Relaxed structures: R3m NiS(02-21) on I-43d Cu15Si4(110)

4 cells of NiS(02-21) on 2 of Cu15Si4(110), with [2-1-10] along [001]; the film is strained by +1.3% and −1.3% in the plane and +0.3% along its normal. The learned potential PET-MAD placed the film on the substrate, for up to three pairs of terminations. DFT then relaxed up to 6 Å on each side of the interface, with the rest of the substrate held and the rest of the film rigid, and the same atoms of each slab alone.

The interface (120 Cu, 60 Ni, 60 S and 32 Si atoms), relaxed in r2SCAN+rVV10:
272
Lattice="5.5376 7.8314 0 -11.0753 7.8314 0 0 0 38.4" pbc="T T F"
Cu -0.664 4.23 6.775
Cu -7.582 11.169 6.793
Cu 0.725 11.169 6.793
Cu -3.433 12.062 6.775
Cu -2.448 6.022 6.891
Cu -5.217 13.853 6.891
Cu -4.186 7.811 7.05
Cu 4.12 7.811 7.05
Si -5.842 9.532 6.956
Si 2.465 9.532 6.956
Cu -6.636 4.991 7.245
Cu 1.67 4.991 7.245
Si -8.544 6.532 7.45
Si -0.237 6.532 7.45
Si 1.158 2.661 7.461
Si -1.611 10.492 7.461
Cu -8.043 8.97 7.804
Cu 0.263 8.97 7.804
Si -4.488 5.537 7.98
Si 3.819 5.537 7.98
Cu -2.792 3.85 8.095
Cu -6.318 7.308 8.116
Cu 1.989 7.308 8.116
Cu -5.561 11.682 8.095
Cu -1.037 2.136 8.19
Cu -3.806 9.967 8.19
Cu -10.287 8.19 8.256
Cu -1.98 8.19 8.256
Cu 0.058 4.537 9.026
Cu -2.71 12.368 9.026
Cu -8.261 11.211 9.108
Cu 0.045 11.211 9.108
Cu -2.07 5.919 9.306
Cu -4.839 13.751 9.306
Cu -5.995 9.599 9.376
Cu 2.312 9.599 9.376
Cu -4.151 7.436 9.489
Cu 4.155 7.436 9.489
Cu -8.223 6.935 9.797
Cu 0.084 6.935 9.797
Cu 0.667 2.36 9.969
Cu -6.062 5.622 9.982
Cu 2.245 5.622 9.982
Cu -2.102 10.192 9.969
Si -1.666 3.558 10.306
Si -4.435 11.389 10.306
Cu -3.83 4.653 10.382
Cu -6.599 12.485 10.382
Cu -8.23 9.24 10.606
Cu 0.077 9.24 10.606
Si -10.345 7.844 10.824
Si -2.039 7.844 10.824
Si -6.201 7.818 10.894
Si 2.106 7.818 10.894
Cu -1.308 1.373 11.226
Cu -4.077 9.204 11.226
Cu 0.366 4.573 11.426
Cu -2.403 12.404 11.426
Si 2.524 3.59 11.494
Si -0.245 11.422 11.494
Cu -3.453 2.463 11.715
Cu -6.222 10.294 11.715
Cu -1.873 5.589 11.75
Cu -4.642 13.421 11.75
Cu -4.076 6.846 11.886
Cu 4.231 6.846 11.886
Cu -8.229 7.436 12.226
Cu 0.078 7.436 12.226
Cu 0.891 1.85 12.387
Cu -1.878 9.681 12.387
Cu -6.23 5.873 12.556
Cu 2.077 5.874 12.556
Cu -1.322 3.414 12.724
Cu -4.091 11.246 12.724
Cu -4.09 4.51 12.885
Cu -6.859 12.341 12.885
Cu -6.031 8.229 13.226
Cu 2.275 8.229 13.226
Cu -10.383 7.342 13.403
Cu -2.077 7.342 13.403
Cu -7.953 9.88 13.413
Cu 0.353 9.88 13.413
Si -0.245 5.527 13.651
Si -3.014 13.359 13.651
Cu 1.447 3.823 13.753
Cu -1.322 11.654 13.753
Cu -1.031 1.186 13.911
Cu -3.8 9.018 13.911
Si -4.434 6.536 14.244
Si 3.881 6.544 14.235
Si -5.778 10.465 14.218
Si -2.998 2.665 14.292
Cu -2.416 5.102 14.563
Cu -5.195 12.927 14.61
Cu -8.236 7.722 14.73
Cu 0.101 7.757 14.723
Si -9.937 9.428 14.836
Si -1.635 9.429 14.82
Cu -6.611 5.909 15.131
Cu 1.723 5.928 15.139
Cu -3.434 11.312 15.128
Cu -0.698 3.422 15.164
Cu -7.436 12.117 15.278
Cu -4.579 4.324 15.352
Cu -5.446 8.366 15.589
Cu 2.878 8.431 15.601
Cu -5.534 15.185 15.734
Cu -2.815 7.352 15.762
Cu -7.566 9.741 15.939
Cu 0.779 9.788 15.933
Cu -0.571 5.817 16.057
Cu -1.235 11.314 16.188
Cu -3.364 13.694 16.199
Cu 1.464 3.396 16.324
Cu -5.443 10.755 16.525
Cu -2.632 2.905 16.763
Cu 3.476 6.388 16.805
Cu -0.39 1.697 16.911
Cu -4.912 6.321 16.876
Cu -3.249 9.539 16.854
Si -7.141 7.455 17.02
Si 1.175 7.523 17.007
Cu -9.283 8.384 17.044
Cu -1.023 8.491 16.999
Cu -2.718 5.269 17.299
Cu -5.507 13.065 17.312
Si -7.591 11.643 17.589
Si -4.886 3.844 17.723
Si -0.602 4.05 17.744
Si -3.498 11.779 17.666
Cu 1.455 5.3 17.785
Cu -7.004 5.229 17.855
Cu -5.23 8.566 18.073
Cu 3.172 8.602 18.127
Si -5.722 15.264 18.137
Si -3.007 7.507 18.212
Cu -0.767 6.445 18.368
Cu 0.871 9.425 18.494
Cu -7.51 9.451 18.549
Cu -1.526 10.666 18.454
Cu -5.523 11.117 18.896
Cu -3.678 13.968 18.897
Cu 1.597 3.224 18.998
Cu 3.807 5.539 19.097
Cu -3.056 3.381 19.182
Cu -4.375 5.705 19.161
Cu -0.794 2.367 19.284
Cu 1.581 7.103 19.337
Cu -6.709 7.065 19.358
Cu -9.684 8.63 19.434
Cu -1.197 8.529 19.506
Cu -3.542 9.578 19.451
Ni -0.11 4.921 20.093
Ni 0.04 11.185 20.169
Ni -5.821 14.965 20.399
Ni -5.8 9.197 20.53
S -2.179 4.643 20.932
S -5.795 5.428 20.931
S -0.216 7.105 20.944
S -7.787 8.49 20.887
S -2.035 10.534 20.911
S 3.241 6.555 20.987
S -5.826 11.287 21.07
S -0.248 1.343 21.165
Ni -2.262 2.457 21.444
Ni -7.875 6.329 21.41
Ni -9.315 10.077 21.431
Ni -3.768 12.042 21.399
Ni -3.774 6.185 21.503
Ni 1.721 8.143 21.51
Ni -7.837 12.23 21.479
Ni -2.371 8.436 21.58
S 1.087 4.26 21.822
S 1.134 10.215 21.819
S -4.476 8.222 21.9
S -4.465 14.045 21.866
Ni -1.591 6.225 22.604
Ni -7.124 10.167 22.627
Ni -1.591 12.129 22.605
Ni 3.927 8.194 22.675
S -1.708 2.406 23.603
S -3.512 5.65 23.617
S -7.239 6.301 23.58
S 2.01 7.613 23.634
S -1.67 8.224 23.615
S -9.042 9.552 23.593
S -3.524 11.514 23.565
S -7.248 12.17 23.623
Ni 0.333 9.195 23.843
Ni 0.35 3.321 23.859
Ni -3.753 3.422 23.858
Ni 1.79 5.374 23.862
Ni -5.21 7.246 23.882
Ni -9.286 7.319 23.853
Ni -3.738 9.296 23.861
Ni -5.191 13.096 23.866
S -0.382 5.371 24.316
S 5.155 7.329 24.343
S -5.914 9.312 24.34
S -0.392 11.245 24.302
Ni -3.087 7.282 25.2
Ni 2.44 9.243 25.201
Ni -8.626 11.198 25.203
Ni -3.085 13.149 25.189
S 0.46 2.795 26.057
S -3.225 3.476 26.061
S 2.313 5.434 26.061
S -5.077 6.711 26.057
S -8.762 7.392 26.061
S 0.46 8.669 26.057
S -3.225 9.35 26.061
S -5.077 12.584 26.057
Ni 0.269 0.577 26.366
Ni -1.179 4.388 26.363
Ni -5.268 4.493 26.366
Ni 4.359 6.346 26.363
Ni 0.269 6.45 26.366
Ni -6.717 8.304 26.363
Ni -1.179 10.262 26.363
Ni -5.268 10.366 26.366
S -1.892 6.432 26.888
S 3.646 8.39 26.888
S -7.43 10.348 26.888
S -1.892 12.306 26.888
Ni 0.95 4.423 27.623
Ni -4.588 8.338 27.623
Ni 0.95 10.296 27.623
Ni -4.588 14.212 27.623
S -1.018 3.866 28.545
S -4.719 4.506 28.548
S 0.818 6.464 28.548
S -6.556 7.782 28.545
S -10.257 8.422 28.548
S -1.019 9.74 28.545
S -4.719 10.38 28.548
S -6.556 13.655 28.545
Ni -1.184 1.64 28.89
Ni -2.678 5.406 28.888
Ni -6.722 5.556 28.89
Ni 2.86 7.364 28.888
Ni -1.184 7.514 28.89
Ni -8.216 9.322 28.888
Ni -2.678 11.28 28.888
Ni -6.722 11.429 28.89
S 2.188 3.55 29.238
S -3.35 7.466 29.238
S 2.188 9.424 29.238
S -3.35 13.339 29.238
Ni -0.567 5.495 30.21
Ni 4.97 7.453 30.21
Ni -6.105 9.411 30.21
Ni -0.567 11.369 30.21
Ni 1.33 2.609 31.027
Ni -2.75 2.708 31.034
Ni 2.788 4.666 31.034
Ni -4.208 6.525 31.027
Ni -8.288 6.623 31.034
Ni 1.33 8.483 31.027
Ni -2.75 8.581 31.034
Ni -4.208 12.399 31.027
S -0.665 1.709 31.1
S -2.571 4.889 31.095
S -6.203 5.625 31.1
S 2.967 6.847 31.095
S -0.665 7.582 31.1
S -8.108 8.805 31.095
S -2.571 10.763 31.095
S -6.203 11.498 31.1
S 0.764 4.555 31.681
S -4.773 8.471 31.681
S 0.764 10.429 31.681
S -4.774 14.344 31.681

The strained slab of R3m NiS(02-21) alone (60 Ni and 60 S atoms), relaxed in r2SCAN+rVV10:
120
Lattice="5.5376 7.8314 0 -11.0753 7.8314 0 0 0 25.6" pbc="T T F"
S -2.817 4.336 7.125
S 2.72 6.296 7.123
S -8.354 8.251 7.124
S -2.819 10.214 7.125
S -0.545 1.077 7.713
S -6.082 4.993 7.713
S -0.543 6.953 7.711
S -6.081 10.87 7.712
Ni -0.893 4.792 7.776
Ni 4.641 6.746 7.78
Ni -6.431 8.709 7.776
Ni -0.896 10.662 7.779
Ni -4.045 5.799 8.171
Ni 1.491 7.757 8.168
Ni -9.583 9.713 8.17
Ni -4.047 11.676 8.17
Ni -2.448 2.557 8.281
Ni 3.093 4.52 8.282
Ni -7.985 6.471 8.281
Ni -2.446 8.437 8.282
S 0.934 3.973 8.525
S -4.604 7.89 8.525
S 0.931 9.846 8.525
S -4.606 13.764 8.528
Ni -1.654 6.336 9.48
Ni 3.882 8.294 9.482
Ni -7.191 10.252 9.481
Ni -1.656 12.209 9.481
S -1.742 2.458 10.343
S -3.549 5.603 10.311
S -7.279 6.372 10.343
S 1.986 7.559 10.309
S -1.741 8.331 10.342
S -9.087 9.518 10.311
S -3.551 11.475 10.31
S -7.279 12.248 10.342
Ni 0.361 3.3 10.628
Ni -5.177 7.216 10.628
Ni 0.36 9.173 10.63
Ni -5.178 13.089 10.631
Ni -3.717 3.41 10.667
Ni 1.82 5.367 10.667
Ni -9.256 7.325 10.666
Ni -3.718 9.282 10.667
S -0.371 5.387 11.107
S 5.166 7.345 11.108
S -5.909 9.303 11.107
S -0.371 11.26 11.107
Ni -3.075 7.263 11.952
Ni 2.463 9.221 11.951
Ni -8.612 11.179 11.952
Ni -3.075 13.137 11.951
S 0.471 2.775 12.821
S -3.214 3.456 12.825
S 2.324 5.414 12.825
S -5.067 6.691 12.821
S -8.752 7.371 12.825
S 0.471 8.648 12.821
S -3.214 9.329 12.825
S -5.067 12.564 12.821
Ni 0.28 0.557 13.13
Ni -1.168 4.368 13.128
Ni -5.258 4.472 13.13
Ni 4.369 6.326 13.128
Ni 0.28 6.43 13.13
Ni -6.706 8.284 13.128
Ni -1.168 10.242 13.128
Ni -5.258 10.346 13.13
S -1.881 6.412 13.652
S 3.656 8.37 13.652
S -7.419 10.327 13.652
S -1.881 12.285 13.652
Ni 0.96 4.402 14.388
Ni -4.577 8.318 14.388
Ni 0.96 10.276 14.388
Ni -4.577 14.191 14.388
S -1.008 3.846 15.309
S -4.709 4.486 15.312
S 0.829 6.444 15.312
S -6.545 7.761 15.309
S -10.246 8.402 15.312
S -1.008 9.719 15.309
S -4.709 10.359 15.312
S -6.546 13.635 15.309
Ni -1.174 1.62 15.654
Ni -2.667 5.386 15.652
Ni -6.711 5.535 15.654
Ni 2.87 7.344 15.652
Ni -1.174 7.493 15.654
Ni -8.205 9.302 15.652
Ni -2.667 11.259 15.652
Ni -6.711 11.409 15.654
S 2.198 3.53 16.002
S -3.339 7.446 16.002
S 2.198 9.403 16.002
S -3.339 13.319 16.002
Ni -0.557 5.475 16.975
Ni 4.981 7.433 16.975
Ni -6.094 9.39 16.975
Ni -0.557 11.348 16.975
Ni 1.34 2.589 17.791
Ni -2.739 2.687 17.798
Ni 2.798 4.645 17.798
Ni -4.197 6.505 17.791
Ni -8.277 6.603 17.798
Ni 1.34 8.463 17.791
Ni -2.739 8.561 17.798
Ni -4.197 12.378 17.791
S -0.655 1.688 17.864
S -2.56 4.869 17.86
S -6.192 5.604 17.864
S 2.977 6.827 17.86
S -0.655 7.562 17.864
S -8.098 8.785 17.86
S -2.56 10.743 17.86
S -6.192 11.478 17.864
S 0.775 4.535 18.445
S -4.763 8.451 18.445
S 0.775 10.408 18.445
S -4.763 14.324 18.445

The interface (120 Cu, 60 Ni, 60 S and 32 Si atoms), relaxed in r2SCAN+rVV10:
272
Lattice="5.5376 7.8314 0 -11.0753 7.8314 0 0 0 38.4" pbc="T T F"
Cu -4.704 5.786 6.647
Cu 3.603 5.786 6.647
Cu -0.87 2.219 7.026
Cu -6.608 7.409 6.981
Cu 1.699 7.409 6.981
Cu -3.639 10.05 7.026
Cu -10.091 8.397 7.125
Cu -1.784 8.397 7.125
Cu -0.378 4.572 7.252
Cu -3.147 12.404 7.252
Cu -2.391 6.05 7.504
Cu -5.16 13.881 7.504
Cu -4.684 3.475 7.599
Cu -7.453 11.307 7.599
Si -5.808 9.527 7.716
Si 2.498 9.527 7.716
Cu -4.138 7.779 7.835
Cu 4.169 7.779 7.835
Si 1.172 2.807 8.037
Si -1.597 10.639 8.037
Cu -6.503 5.218 8.154
Cu 1.803 5.218 8.154
Si -8.546 6.702 8.221
Si -0.24 6.702 8.221
Cu -8.044 9.082 8.427
Cu 0.262 9.082 8.427
Cu -2.407 3.842 8.576
Cu -5.175 11.674 8.576
Si -4.27 5.47 8.958
Si -7.039 13.301 8.958
Cu -6.243 7.584 9.336
Cu 2.064 7.584 9.336
Cu -1.113 1.888 9.422
Cu -3.882 9.719 9.422
Cu -10.111 8.273 9.494
Cu -1.804 8.273 9.494
Cu 0.042 4.465 9.666
Cu -2.727 12.297 9.666
Cu -8.42 11.269 9.849
Cu -0.114 11.269 9.849
Cu -2.055 5.83 10.03
Cu -4.824 13.661 10.03
Cu -6.218 9.956 10.117
Cu 2.089 9.956 10.117
Cu -4.026 7.357 10.359
Cu 4.281 7.357 10.359
Cu -8.236 6.832 10.637
Cu 0.071 6.832 10.637
Cu -6.019 5.644 10.847
Cu 2.288 5.644 10.847
Cu 0.669 2.473 10.904
Cu -2.1 10.304 10.904
Si -1.637 3.586 11.123
Si -4.405 11.418 11.123
Cu -3.826 4.573 11.198
Cu -6.595 12.404 11.198
Cu -8.251 9.208 11.336
Cu 0.056 9.208 11.336
Si -6.185 7.894 11.717
Si 2.122 7.894 11.717
Si -10.337 7.826 11.76
Si -2.031 7.826 11.76
Cu -1.307 1.381 12.037
Cu -4.076 9.212 12.037
Cu 0.353 4.597 12.195
Cu -2.416 12.428 12.195
Si 2.524 3.569 12.296
Si -0.245 11.401 12.296
Cu -3.461 2.447 12.544
Cu -1.878 5.584 12.535
Cu -6.23 10.279 12.544
Cu -4.647 13.416 12.535
Cu -4.076 6.846 12.722
Cu 4.231 6.846 12.722
Cu -8.229 7.436 13.063
Cu 0.078 7.436 13.063
Cu 0.891 1.85 13.223
Cu -1.878 9.681 13.223
Cu -6.23 5.873 13.392
Cu 2.077 5.874 13.392
Cu -1.322 3.414 13.561
Cu -4.091 11.246 13.561
Cu -4.09 4.51 13.721
Cu -6.859 12.341 13.721
Cu -6.031 8.229 14.062
Cu 2.275 8.229 14.062
Cu -2.07 7.334 14.241
Cu -7.956 9.896 14.248
Cu 0.358 9.867 14.209
Cu -10.352 7.325 14.282
Si -0.232 5.525 14.479
Si -3.011 13.366 14.497
Cu 1.436 3.833 14.589
Cu -1.294 11.65 14.596
Cu -1.03 1.171 14.702
Cu -3.816 9.011 14.755
Si -3.008 2.639 15.093
Si -4.455 6.548 15.077
Si 3.893 6.546 15.058
Si -5.783 10.476 15.072
Cu -2.422 5.095 15.4
Cu -5.184 12.926 15.473
Cu 0.111 7.715 15.57
Cu -8.184 7.789 15.589
Si -1.614 9.405 15.63
Si 1.125 1.63 15.676
Cu -0.732 3.377 15.942
Cu -3.393 11.288 15.888
Cu -4.675 4.306 16.049
Cu -6.633 5.915 15.992
Cu 1.792 5.97 15.992
Cu -7.412 12.18 16.12
Cu -5.546 8.391 16.449
Cu 2.911 8.365 16.483
Cu -2.805 7.368 16.562
Cu -5.645 15.221 16.603
Cu 0.788 9.752 16.704
Cu -7.647 9.841 16.823
Cu -0.505 5.737 16.873
Cu -3.41 13.803 17
Cu 1.389 3.601 17.086
Cu -1.238 11.127 17.206
Cu -5.506 10.802 17.394
Cu -2.693 2.95 17.474
Cu -3.348 9.512 17.62
Cu -4.924 6.365 17.714
Cu -0.486 1.724 17.781
Si 1.141 7.443 17.883
Cu -9.354 8.472 17.866
Cu -1.034 8.533 17.859
Cu -2.727 5.389 18.021
Cu 3.447 6.379 17.954
Si -7.176 7.433 17.987
Si -3.428 11.836 18.201
Cu -5.498 13.101 18.239
Si -4.813 4.088 18.356
Si -7.702 11.73 18.422
Si -0.747 3.992 18.523
Cu -6.96 5.156 18.72
Cu -5.235 8.579 18.936
Cu 1.462 5.263 18.971
Si -2.945 7.599 19.017
Cu 2.935 8.691 18.98
Si -5.666 15.347 19.027
Cu -0.687 6.377 19.163
Cu 0.61 9.759 19.171
Cu 1.374 2.69 19.317
Cu -7.528 9.335 19.362
Cu -9.017 6.566 19.464
Cu -1.981 10.568 19.547
Cu -4.874 10.963 19.731
Cu -3.08 3.718 19.765
Ni -1.056 2.534 20.287
Ni -6.812 12.537 20.32
Ni -6.599 6.837 20.402
Ni -1.282 8.412 20.435
S -4.468 7.319 20.786
S 4.322 8.247 20.858
S -1.113 12.521 21.121
S -6.654 10.465 21.201
S -4.808 13.063 21.18
S -1.148 6.395 21.312
S 0.714 9.075 21.252
S 0.703 3.244 21.35
Ni -10.214 7.454 21.514
Ni 2.327 7.56 21.54
Ni -4.726 3.467 21.571
Ni 0.833 5.433 21.6
Ni -3.179 5.56 21.632
Ni -4.641 9.399 21.611
Ni -8.705 9.612 21.609
Ni -3.142 11.575 21.559
S -2.504 3.486 21.939
S 2.984 5.522 21.925
S -8.034 7.542 21.909
S -2.474 9.527 21.903
Ni -5.396 5.496 22.822
Ni 0.203 7.497 22.831
Ni 0.288 1.714 22.916
Ni -5.287 11.458 22.854
S -3.471 6.149 23.731
S 2.171 8.091 23.733
S -5.215 9.39 23.736
S 0.305 11.308 23.712
S -3.348 12.035 23.738
S -5.242 15.303 23.659
S 0.317 5.493 23.787
S -8.826 10.076 23.772
Ni -3.197 2.472 24.022
Ni 2.389 4.488 24.01
Ni -1.753 4.569 24.008
Ni -8.726 6.45 23.978
Ni 3.813 6.539 23.976
Ni -3.204 8.364 24.013
Ni -7.236 8.49 24.029
Ni -1.724 10.42 23.985
S -1.008 2.526 24.496
S -6.569 6.41 24.459
S -1.034 8.367 24.472
S -6.515 12.342 24.477
Ni -3.848 4.519 25.329
Ni 1.707 6.479 25.344
Ni -9.376 8.438 25.321
Ni -3.83 10.395 25.332
S 1.822 4.418 26.198
S -1.845 5.086 26.202
S 3.692 7.044 26.202
S -3.716 8.334 26.198
S -7.383 9.002 26.202
S 1.822 10.291 26.198
S -1.845 10.96 26.202
S -3.716 14.207 26.198
Ni -1.667 1.445 26.505
Ni -0.206 3.498 26.507
Ni -7.205 5.361 26.505
Ni -1.667 7.319 26.505
Ni -5.743 7.414 26.507
Ni -0.206 9.372 26.507
Ni -7.205 11.235 26.505
Ni -5.743 13.287 26.507
S 0.497 1.455 27.029
S -5.04 5.37 27.029
S 0.497 7.328 27.029
S -5.04 11.244 27.029
Ni -2.345 3.464 27.765
Ni 3.193 5.422 27.765
Ni -7.882 7.38 27.765
Ni -2.345 9.338 27.765
S -0.376 4.02 28.689
S -2.213 7.296 28.686
S -5.913 7.936 28.689
S 3.325 9.254 28.686
S -0.376 9.894 28.689
S -7.751 11.212 28.686
S -2.213 13.17 28.686
S -5.914 13.81 28.689
Ni -0.208 0.372 29.029
Ni 1.281 2.482 29.031
Ni -5.746 4.287 29.029
Ni -0.208 6.245 29.029
Ni -4.256 6.398 29.031
Ni 1.281 8.356 29.031
Ni -5.745 10.161 29.029
Ni -4.256 12.271 29.031
S -3.58 4.34 29.379
S 1.958 6.298 29.379
S -9.117 8.256 29.379
S -3.58 10.214 29.379
Ni -0.828 2.391 30.352
Ni -6.365 6.307 30.352
Ni -0.828 8.264 30.352
Ni -6.365 12.18 30.352
S 1.173 2.995 31.241
Ni -4.181 3.218 31.168
Ni 1.357 5.176 31.168
Ni -2.728 5.278 31.175
S -0.731 6.174 31.236
S -4.365 6.91 31.241
Ni -9.718 7.133 31.168
Ni 2.81 7.236 31.175
S 4.807 8.132 31.236
S 1.173 8.868 31.241
Ni -4.181 9.091 31.168
Ni -8.266 9.193 31.175
S -6.268 10.09 31.236
Ni -2.728 11.151 31.175
S -0.731 12.047 31.236
S -4.365 12.784 31.241
S -2.158 3.333 31.822
S 3.38 5.291 31.822
S -7.695 7.249 31.822
S -2.158 9.207 31.822
